Relaxed structures: Zn0.375Cd0.625Se/Hg0.25Zn0.25Mg0.5Se on InP(001)

Each layer is strained to the substrate's lattice, and an alloy is one quasirandom cell.

Bulk Hg0.25Zn0.25Mg0.5Se, strained in its (001) plane (4 Hg, 8 Mg, 16 Se and 4 Zn atoms), relaxed in r2SCAN+rVV10:
32
Lattice="8.3226 0 0 0 8.3226 0 0 0 11.9153" pbc="T T T"
Mg 4.217 8.32 0.735
Hg 8.245 8.315 0.729
Mg 4.202 4.162 0.761
Mg 8.257 4.17 0.768
Se 2.144 0.067 2.189
Se 2.079 4.083 2.159
Se 6.17 0.007 2.389
Se 6.215 4.161 2.363
Mg 2.135 2.078 3.743
Hg 2.15 6.234 3.721
Zn 6.216 6.25 3.719
Zn 6.212 2.081 3.751
Se 8.267 2.073 5.073
Se 8.218 6.243 5.105
Se 4.239 2.013 5.244
Se 4.304 6.303 5.268
Hg 8.281 0.001 6.746
Mg 4.201 4.16 6.665
Hg 8.26 4.15 6.727
Zn 4.203 8.314 6.683
Se 2.22 0 8.154
Se 2.158 4.161 8.191
Se 6.144 4.23 8.307
Se 6.106 8.263 8.26
Mg 2.12 2.079 9.667
Mg 6.204 2.08 9.673
Mg 2.12 6.244 9.665
Zn 6.202 6.257 9.693
Se 8.314 2.161 11.087
Se 8.254 6.179 11.05
Se 4.173 2.083 11.196
Se 4.222 6.238 11.164

A superlattice of the two layers (15 Cd, 6 Hg, 12 Mg, 48 Se and 15 Zn atoms), relaxed in r2SCAN:
96
Lattice="8.3226 0 0 0 8.3226 0 0 0 35.9075" pbc="T T T"
Zn 8.281 0.087 0.739
Cd 4.182 0.084 0.776
Cd 4.191 4.094 0.807
Cd 8.282 4.113 0.765
Se 1.948 0.137 2.198
Se 6.361 0.144 2.268
Se 2.066 4.049 2.354
Se 6.248 4.044 2.43
Cd 2.027 6.302 3.722
Zn 2.034 2.047 3.771
Zn 6.281 2.044 3.828
Cd 6.285 6.304 3.768
Se 4.144 1.955 5.099
Se 0.01 2.077 5.232
Se 4.143 6.348 5.272
Se 0.01 6.241 5.399
Zn 4.146 0.033 6.64
Zn 0 0.034 6.651
Zn 0.007 4.123 6.664
Cd 4.156 4.104 6.659
Se 2.074 0.014 7.987
Se 6.236 0.015 7.975
Se 1.96 4.158 8.13
Se 6.362 4.158 8.119
Cd 2.024 2.031 9.668
Cd 6.298 2.031 9.665
Cd 2.027 6.302 9.675
Cd 6.296 6.302 9.671
Se 4.161 2.059 11.178
Se 4.161 6.252 11.225
Se 0.002 1.946 11.341
Se 0.002 6.379 11.387
Cd 4.156 0.021 12.836
Cd 0.013 4.141 12.8
Cd 4.151 4.13 12.782
Zn 0.014 0.031 12.867
Se 6.348 0.09 14.318
Se 1.984 0.088 14.35
Se 2.092 4.055 14.412
Se 6.234 4.053 14.375
Zn 2.076 2.057 15.837
Zn 6.264 2.058 15.794
Cd 6.263 6.248 15.822
Cd 2.072 6.25 15.873
Se 4.193 2.048 17.17
Se 8.308 2.159 17.185
Se 4.189 6.229 17.434
Se 8.308 6.154 17.458
Mg 4.207 0.046 18.777
Mg 4.204 4.071 18.782
Hg 8.248 0.084 18.851
Mg 8.279 4.075 18.918
Se 2.168 0.098 20.276
Se 2.123 4.008 20.25
Se 6.193 4.114 20.431
Se 6.14 0.017 20.462
Hg 2.168 6.217 21.735
Zn 6.21 6.232 21.767
Mg 2.143 2.055 21.877
Zn 6.199 2.065 21.851
Se 8.231 6.23 23.139
Se 8.26 2.064 23.163
Se 4.303 6.29 23.33
Se 4.242 2.011 23.357
Mg 4.199 4.165 24.75
Hg 8.262 4.16 24.796
Zn 4.208 8.296 24.76
Hg 8.286 8.295 24.809
Se 2.224 0 26.229
Se 2.16 4.16 26.268
Se 6.111 8.262 26.334
Se 6.145 4.219 26.379
Mg 2.142 2.078 27.74
Mg 2.128 6.247 27.724
Mg 6.21 2.074 27.756
Zn 6.191 6.251 27.751
Se 0.007 2.167 29.141
Se 8.258 6.191 29.078
Se 4.22 6.234 29.235
Se 4.184 2.097 29.295
Mg 8.269 4.199 30.696
Mg 4.219 8.31 30.719
Hg 8.245 8.313 30.68
Mg 4.217 4.184 30.78
Se 2.049 4.136 32.127
Se 2.131 0.048 32.156
Se 6.282 4.205 32.332
Se 6.188 8.321 32.359
Mg 2.044 2.095 33.642
Zn 6.26 2.104 33.672
Hg 2.055 6.252 33.748
Zn 6.27 6.266 33.738
Se 4.202 2.107 35
Se 8.26 1.998 35.099
Se 4.29 6.238 35.19
Se 8.197 6.356 35.272
